Relaxed point defects in Li2SiZnTe4 (I-4)

Each is one defect in a periodic cell, named by the atoms that it adds and removes. Nearby atoms may have rearranged, and its site needn't be the most stable one. Unless it was free, the lattice is the bulk crystal's, which may come from another functional.

Zn in place of one Te atom (Li12Si6Te23Zn7, charge +3, atomic moments summing to 0.5 μB), relaxed in r2SCAN:
48
Lattice="-9.5618 3.1873 -5.781 -3.1873 9.5618 5.781 3.1873 9.5618 -5.781" pbc="T T T"
Li -6.357 9.572 -8.696
Li -6.482 16.018 -8.545
Zn -2.94 12.288 -7.992
Te -8.033 7.954 -7.288
Te -7.807 14.14 -7.179
Te -4.928 11.113 -6.973
Si -6.631 6.463 -5.866
Li 2.903 9.48 -5.741
Si -6.38 12.738 -5.666
Si 0.061 12.808 -5.665
Li -3.195 15.939 -5.721
Si -6.419 19.011 -5.677
Li -3.227 9.49 -5.375
Te -7.885 11.247 -4.312
Te -4.848 14.181 -4.258
Te -7.843 17.524 -4.285
Te -5.195 7.704 -4.247
Te 1.371 7.885 -4.209
Te -1.364 11.31 -4.248
Li -9.773 12.77 -3.234
Zn -6.082 16.061 -3.01
Li -3.23 6.372 -2.917
Zn -6.474 9.565 -2.896
Zn -0.036 9.583 -2.783
Li -3.057 12.773 -2.752
Li -3.089 19.204 -2.714
Te -8.292 14.677 -1.68
Te -4.738 10.994 -1.571
Te -1.795 8.169 -1.452
Te -8.067 8.133 -1.355
Te -1.635 14.65 -1.377
Te -1.601 1.871 -1.34
Te -4.667 4.636 -1.345
Te -11.079 11.052 -1.265
Te -4.763 17.511 -1.317
Zn -9.129 12.615 -0.458
Li -6.066 13.143 -0.532
Li -0.079 6.507 -0.064
Si -3.283 9.63 -0.053
Li -0.01 12.716 -0.084
Si -3.208 16.027 0.036
Te -1.887 11.192 1.332
Te -4.714 14.499 1.349
Te -4.727 8.173 1.419
Te -8.167 11.146 1.449
Te -1.695 4.821 1.477
Zn -3.35 6.423 2.71
Zn -3.28 12.863 2.815

Zn in place of one Te atom (Li12Si6Te23Zn7, charge -1, atomic moments summing to 0.5 μB), relaxed in r2SCAN:
48
Lattice="-9.5618 3.1873 -5.781 -3.1873 9.5618 5.781 3.1873 9.5618 -5.781" pbc="T T T"
Li -6.257 12.66 -11.222
Li -6.342 9.549 -8.861
Zn -3.669 12.695 -8.746
Li -6.399 15.877 -8.607
Te -7.883 7.987 -7.329
Te -7.888 14.082 -7.249
Te -4.975 11.154 -7.134
Si -6.404 6.583 -5.824
Li -3.046 9.621 -5.823
Si -6.423 12.674 -5.75
Zn -7.316 4.858 -4.508
Te -7.787 17.528 -4.451
Te -4.847 8.054 -4.423
Te -4.909 14.202 -4.416
Te 1.344 7.855 -4.342
Te -7.877 11.259 -4.252
Te -1.396 11.259 -4.344
Zn -6.322 15.902 -2.96
Li -3.361 6.353 -2.904
Zn -0.107 9.512 -2.883
Zn -6.323 9.585 -2.897
Li -3.2 12.699 -2.892
Li -9.592 12.832 -2.817
Te -4.812 4.403 -1.656
Te -7.976 8.077 -1.472
Te -1.69 14.508 -1.462
Te -8.065 14.633 -1.453
Te -4.663 17.365 -1.496
Te -1.773 8.098 -1.414
Te -11.068 11.053 -1.336
Te -4.758 11.053 -1.345
Te -1.42 1.686 -1.245
Li -6.264 6.238 -0.151
Li -0.018 12.7 -0.099
Si -3.104 3.232 -0.019
Li -0.011 6.408 0.021
Si -9.518 9.517 -0.034
Si -3.228 9.577 0.024
Si -3.231 15.897 -0.018
Li -6.541 12.794 0.079
Te -4.651 8.034 1.429
Te -1.756 11.092 1.418
Te -4.681 14.42 1.446
Te -1.665 4.758 1.543
Te -8.257 11.053 1.516
Zn -3.149 6.437 2.924
Zn -3.178 12.775 2.931
Li -6.26 9.663 2.969

Zn in place of one Te atom (Li12Si6Te23Zn7, charge -3, atomic moments summing to 0.5 μB), relaxed in r2SCAN:
48
Lattice="-9.5618 3.1873 -5.781 -3.1873 9.5618 5.781 3.1873 9.5618 -5.781" pbc="T T T"
Li -6.08 12.984 -10.942
Zn -3.792 12.789 -8.989
Li -6.432 9.475 -8.832
Li -6.59 15.746 -8.703
Te -5.065 11.25 -7.268
Te -7.834 7.879 -7.205
Te -8.044 14.078 -7.165
Li -2.888 9.837 -6.246
Si -6.171 6.513 -5.753
Si -6.476 12.664 -5.758
Li -9.53 9.521 -5.679
Te -4.464 8.161 -4.768
Te -4.943 14.204 -4.452
Te -1.465 11.253 -4.357
Te -7.815 17.586 -4.433
Te 1.31 7.874 -4.33
Te -7.803 11.161 -4.205
Zn -7.155 5.469 -3.886
Zn -6.13 9.316 -3.126
Zn -6.42 15.895 -3.026
Li -3.392 6.408 -2.946
Zn -0.2 9.483 -2.878
Li -3.283 12.672 -2.861
Li -9.667 12.7 -2.78
Te -7.57 7.395 -2.136
Te -4.803 4.415 -1.702
Te -4.596 17.288 -1.607
Te -8.016 14.501 -1.492
Te -4.842 10.931 -1.376
Te -1.702 14.474 -1.429
Te -1.791 8.044 -1.343
Te -1.435 1.724 -1.12
Te -11.282 11.232 -1.149
Li -6.185 6.174 -0.173
Si -9.45 9.532 -0.232
Si -3.149 3.329 0.028
Si -3.277 9.55 0.044
Si -3.242 15.883 -0.005
Li -0.035 12.755 0.05
Li -6.591 12.705 0.169
Te -1.805 11.061 1.449
Te -4.747 8.071 1.464
Te -4.67 14.397 1.491
Te -8.359 11.072 1.605
Te -1.721 4.864 1.668
Li -6.3 9.795 2.993
Zn -3.173 12.753 3.018
Zn -3.205 6.576 3.056

Zn in place of one Si atom (Li12Si5Te24Zn7, charge -2), relaxed in r2SCAN:
48
Lattice="-9.5618 3.1873 -5.781 -3.1873 9.5618 5.781 3.1873 9.5618 -5.781" pbc="T T T"
Li -6.395 12.736 -11.461
Li -6.306 9.552 -8.694
Zn -3.192 12.611 -8.675
Li -6.441 15.916 -8.708
Te -4.835 11.246 -7.286
Te -7.885 7.816 -7.219
Te -7.944 14.292 -7.24
Si -6.376 6.363 -5.791
Li -9.548 9.613 -5.775
Li -3.278 9.601 -5.834
Zn -6.38 12.754 -5.78
Li -9.52 15.909 -5.783
Si -6.351 19.078 -5.78
Li -3.206 15.864 -5.713
Te -1.505 11.273 -4.409
Te -7.777 4.85 -4.333
Te -4.967 7.877 -4.341
Te -7.9 11.176 -4.316
Te -4.84 14.268 -4.274
Te -7.751 17.578 -4.33
Te 1.394 7.894 -4.245
Li -3.184 6.382 -2.916
Zn -6.508 9.552 -2.922
Zn -0.01 9.732 -2.86
Li -9.554 12.666 -2.877
Zn -6.227 15.916 -2.912
Zn 0.009 15.932 -2.868
Li -3.196 19.12 -2.89
Li -3.167 12.804 -2.847
Te -4.7 4.613 -1.498
Te -1.683 8.161 -1.466
Te -4.69 10.949 -1.486
Te -8.063 14.543 -1.494
Te -1.679 1.748 -1.409
Te -8.061 8.043 -1.405
Te -11.092 10.982 -1.364
Te -1.641 14.521 -1.352
Te -4.691 17.42 -1.35
Li -6.359 12.764 -0.145
Si -3.224 3.207 -0.021
Si -3.201 9.551 -0.01
Si -3.173 15.971 0.039
Te -8.051 11.068 1.341
Te -1.773 4.733 1.379
Te -4.627 8.037 1.44
Te -4.629 14.404 1.41
Te -1.761 11.043 1.453
Zn -3.184 12.739 2.899

Zn in place of one Si atom (Li12Si5Te24Zn7, charge -1, atomic moments summing to 0.6 μB), relaxed in r2SCAN:
48
Lattice="-9.5618 3.1873 -5.781 -3.1873 9.5618 5.781 3.1873 9.5618 -5.781" pbc="T T T"
Li -6.398 12.737 -11.478
Li -6.335 9.527 -8.692
Zn -3.159 12.634 -8.693
Te -4.86 11.294 -7.316
Te -7.923 14.256 -7.268
Te -7.89 7.804 -7.217
Si -6.371 6.358 -5.803
Li -3.268 9.583 -5.841
Li -9.534 15.904 -5.755
Si -6.354 19.09 -5.781
Zn -6.35 12.722 -5.699
Li -3.156 15.895 -5.737
Te -4.969 7.894 -4.365
Te -1.517 11.283 -4.397
Te -7.766 4.841 -4.347
Te 1.397 7.895 -4.256
Te -7.92 11.161 -4.328
Te -4.86 14.335 -4.3
Te -7.75 17.577 -4.336
Li -9.584 6.345 -2.943
Li -3.186 6.382 -2.927
Zn -6.485 9.544 -2.915
Zn -0.03 9.679 -2.856
Li -9.563 12.672 -2.875
Zn -6.256 15.943 -2.863
Zn 0.004 15.946 -2.861
Li -3.192 19.125 -2.886
Li -3.173 12.812 -2.841
Te -4.694 4.618 -1.487
Te -1.699 8.149 -1.456
Te -4.692 10.956 -1.495
Te -8.06 14.529 -1.492
Te -1.68 1.747 -1.408
Te -8.064 8.052 -1.415
Te -11.091 10.988 -1.367
Te -1.65 14.528 -1.361
Te -4.678 17.427 -1.348
Li -6.358 12.764 -0.132
Si -3.213 3.202 -0.018
Li 0.002 6.387 -0.004
Si -3.205 9.558 -0.004
Si -3.182 15.964 0.048
Te -8.045 11.063 1.343
Te -1.78 4.719 1.41
Te -4.628 8.048 1.442
Te -4.633 14.402 1.413
Te -1.763 11.042 1.452
Zn -3.19 12.738 2.897

Si in place of one Zn atom (Li12Si7Te24Zn5, charge +2), relaxed in r2SCAN:
48
Lattice="-9.5618 3.1873 -5.781 -3.1873 9.5618 5.781 3.1873 9.5618 -5.781" pbc="T T T"
Li -6.414 9.658 -8.656
Te -7.878 7.847 -7.26
Te -7.926 14.232 -7.27
Te -4.895 11.437 -7.206
Si -6.357 6.502 -5.799
Li -3.282 9.643 -5.808
Si -0.025 12.747 -5.777
Si -6.513 12.77 -5.812
Te -7.722 4.851 -4.491
Te 1.351 7.912 -4.417
Te -1.489 11.229 -4.386
Te -4.89 7.918 -4.343
Te -7.828 11.227 -4.335
Te -5.005 14.324 -4.328
Te -7.739 17.556 -4.288
Li -9.498 6.325 -2.976
Zn -6.349 3.258 -2.894
Li -3.185 6.371 -2.859
Zn -6.332 9.587 -2.882
Zn -0.08 9.568 -2.894
Li -9.611 12.67 -2.88
Si -6.365 15.926 -2.889
Zn 0.04 15.887 -2.889
Li -3.176 12.719 -2.848
Te -8.01 8.097 -1.463
Te -7.985 14.555 -1.479
Te -4.756 17.303 -1.463
Te -1.72 1.75 -1.431
Te -4.711 4.657 -1.4
Te -1.68 8.115 -1.41
Te -4.676 10.986 -1.4
Te -1.668 14.469 -1.422
Te -11.075 10.906 -1.329
Li -0.033 6.352 0.004
Li -6.296 6.469 0.005
Si -9.443 9.545 -0.003
Si -3.172 9.542 0.028
Li -6.304 12.682 0.035
Li -0.067 12.662 0.007
Si -3.192 15.828 0.029
Te -1.747 4.647 1.446
Te -4.577 8.036 1.488
Te -1.75 11.041 1.483
Te -8.104 11.068 1.479
Te -4.645 14.392 1.471
Li -6.343 9.553 2.849
Zn -3.197 12.705 2.918
Li -3.222 9.572 5.733

Zn in place of one Li atom (Li23Si12Te48Zn13, charge +1), relaxed in r2SCAN:
96
Lattice="-6.3745 6.3745 -11.5621 -9.5618 -9.5618 -5.781 -9.5618 9.5618 5.781" pbc="T T T"
Te -14.232 -1.485 -15.888
Zn -15.936 -0.002 -14.448
Te -14.432 -4.615 -12.996
Te -20.817 1.749 -12.984
Te -14.454 1.705 -13.012
Si -9.569 3.175 -11.575
Si -15.883 -3.162 -11.543
Li -12.719 -0.025 -11.549
Si -15.986 3.161 -11.547
Te -14.504 4.647 -10.153
Te -10.989 -4.693 -10.138
Te -14.477 -1.655 -10.105
Te -17.397 1.661 -10.107
Te -11 1.681 -10.131
Te -20.899 4.728 -10.129
Te -8.117 4.677 -10.143
Te -17.358 8.047 -10.138
Te -10.986 8.049 -10.13
Li -12.724 -3.189 -8.666
Zn -9.556 0.002 -8.677
Li -19.144 3.206 -8.664
Li -12.73 3.193 -8.654
Li -6.375 3.177 -8.67
Zn -15.932 6.358 -8.683
Zn -9.547 6.364 -8.719
Li -19.106 9.56 -8.684
Li -12.753 9.557 -8.678
Zn -15.936 0.009 -8.633
Zn -22.3 6.384 -8.614
Te -11.218 -7.839 -7.235
Te -17.607 -1.442 -7.202
Te -11.234 -1.427 -7.211
Te -14.246 1.438 -7.197
Te -7.892 1.442 -7.21
Te -17.609 4.936 -7.213
Te -11.202 4.962 -7.21
Te -20.613 7.822 -7.21
Te -14.25 7.797 -7.231
Te -7.858 7.856 -7.225
Te -17.612 11.315 -7.221
Li -9.547 -3.153 -5.797
Si -19.118 -0.001 -5.779
Si -12.738 -0.001 -5.768
Si -6.375 0.013 -5.787
Li -22.299 3.18 -5.781
Li -15.932 3.188 -5.776
Li -9.559 3.193 -5.762
Si -19.106 6.375 -5.777
Si -12.74 6.38 -5.784
Li -15.929 9.559 -5.791
Li -9.599 9.585 -5.761
Si -12.762 12.76 -5.771
Li -15.952 15.906 -5.795
Te -7.826 -1.488 -4.352
Te -14.181 4.873 -4.356
Te -7.79 4.91 -4.356
Te -11.263 -4.895 -4.33
Te -14.156 -1.539 -4.345
Te -17.672 1.495 -4.35
Te -11.327 1.512 -4.323
Te -4.937 1.512 -4.35
Te -17.682 7.886 -4.347
Te -11.309 7.88 -4.345
Te -14.182 11.241 -4.345
Zn -6.389 -3.176 -2.945
Li -15.922 -0.019 -2.899
Li -9.564 0.016 -2.878
Li -3.204 -0.026 -2.9
Zn -19.112 3.179 -2.921
Zn -12.768 3.198 -2.874
Zn -6.351 3.203 -2.891
Li -15.926 6.384 -2.898
Li -9.562 6.379 -2.88
Zn -12.741 9.564 -2.89
Zn -12.754 -3.197 -2.841
Te -11.07 -1.76 -1.431
Te -4.729 -1.776 -1.435
Te -14.476 1.764 -1.407
Te -8.042 1.776 -1.442
Te -17.469 4.644 -1.446
Te -11.074 4.623 -1.431
Te -4.645 4.621 -1.408
Te -14.431 8.137 -1.431
Te -11.06 10.992 -1.435
Li -12.761 0.016 0.004
Li -6.392 -0.006 -0.012
Si -3.158 3.133 -0.013
Si -15.964 3.24 -0.005
Si -9.557 3.195 0
Li -12.746 6.385 -0.007
Li -6.365 6.365 0.01
Te -14.507 4.694 1.439
Te -8.122 4.693 1.436
Te -10.991 8.054 1.431
Zn -9.557 6.377 2.883
Te -7.88 7.815 4.345

Li in place of one Zn atom (Li25Si12Te48Zn11, charge -1), relaxed in r2SCAN:
96
Lattice="-6.3745 6.3745 -11.5621 -9.5618 -9.5618 -5.781 -9.5618 9.5618 5.781" pbc="T T T"
Te -14.182 -1.517 -15.903
Li -15.939 -0.006 -14.439
Te -14.426 -4.684 -13.046
Te -20.805 1.76 -13.02
Te -14.46 1.77 -12.987
Si -15.869 -3.221 -11.564
Li -19.085 0.034 -11.56
Li -12.799 -0.04 -11.553
Si -16.004 3.205 -11.566
Si -9.576 3.172 -11.553
Li -6.38 6.366 -11.558
Li -12.756 6.374 -11.542
Te -14.521 4.699 -10.151
Te -10.987 -4.709 -10.13
Te -14.482 -1.744 -10.139
Te -17.385 1.719 -10.145
Te -11.014 1.671 -10.124
Te -20.869 4.681 -10.141
Te -8.136 4.681 -10.129
Te -10.986 8.048 -10.117
Te -17.376 8.057 -10.128
Li -12.731 -3.181 -8.685
Li -15.932 -0.007 -8.672
Zn -9.577 -0.016 -8.673
Li -19.131 3.144 -8.68
Li -12.77 3.195 -8.661
Li -6.38 3.156 -8.703
Zn -22.307 6.345 -8.673
Zn -15.942 6.355 -8.679
Li -19.13 9.555 -8.671
Li -12.752 9.552 -8.671
Zn -9.536 6.382 -8.65
Te -11.248 -7.809 -7.204
Te -11.232 -1.426 -7.189
Te -14.212 1.449 -7.205
Te -7.883 1.423 -7.226
Te -17.616 4.918 -7.217
Te -11.244 4.949 -7.22
Te -20.628 7.79 -7.223
Te -14.265 7.8 -7.219
Te -7.846 7.783 -7.2
Te -17.624 11.302 -7.205
Si -12.752 -6.367 -5.772
Li -9.571 -3.19 -5.777
Li -15.972 -3.146 -5.805
Si -6.374 -0.007 -5.787
Si -12.733 0.063 -5.781
Li -15.91 3.133 -5.789
Li -9.56 3.188 -5.787
Si -19.118 6.358 -5.789
Si -12.75 6.376 -5.778
Li -15.941 9.546 -5.782
Si -12.747 12.741 -5.79
Te -14.172 -1.481 -4.371
Te -7.808 -1.509 -4.352
Te -17.71 1.461 -4.353
Te -7.795 4.845 -4.371
Te -11.301 7.878 -4.358
Te -14.179 11.222 -4.367
Te -11.32 -4.867 -4.33
Te -11.27 1.515 -4.311
Te -4.943 1.493 -4.343
Te -14.182 4.869 -4.34
Te -17.692 7.869 -4.348
Zn -6.401 -3.198 -2.874
Zn -12.757 -3.149 -2.902
Li -15.936 -0.013 -2.901
Li -9.53 0.016 -2.888
Li -3.212 -0.003 -2.856
Zn -19.116 3.153 -2.908
Zn -12.736 3.185 -2.893
Zn -6.369 3.195 -2.89
Li -15.947 6.36 -2.889
Li -9.543 6.364 -2.894
Zn -12.737 9.553 -2.896
Te -11.067 -1.704 -1.481
Te -4.713 -1.764 -1.418
Te -14.433 1.753 -1.438
Te -8.039 1.762 -1.415
Te -17.457 4.604 -1.43
Te -11.072 4.624 -1.426
Te -4.69 4.631 -1.429
Te -14.433 8.118 -1.443
Te -8.109 8.109 -1.426
Te -11.089 10.971 -1.408
Li -12.75 -0.002 -0.01
Si -15.94 3.178 0.004
Si -9.563 3.193 0.008
Li -12.758 6.367 0.009
Si -9.588 9.489 0.005
Li -12.75 12.734 -0.002
Te -14.514 4.69 1.443
Te -8.128 4.691 1.447
Te -11.052 8.046 1.486
Zn -9.576 6.369 2.892
Te -7.887 7.801 4.347
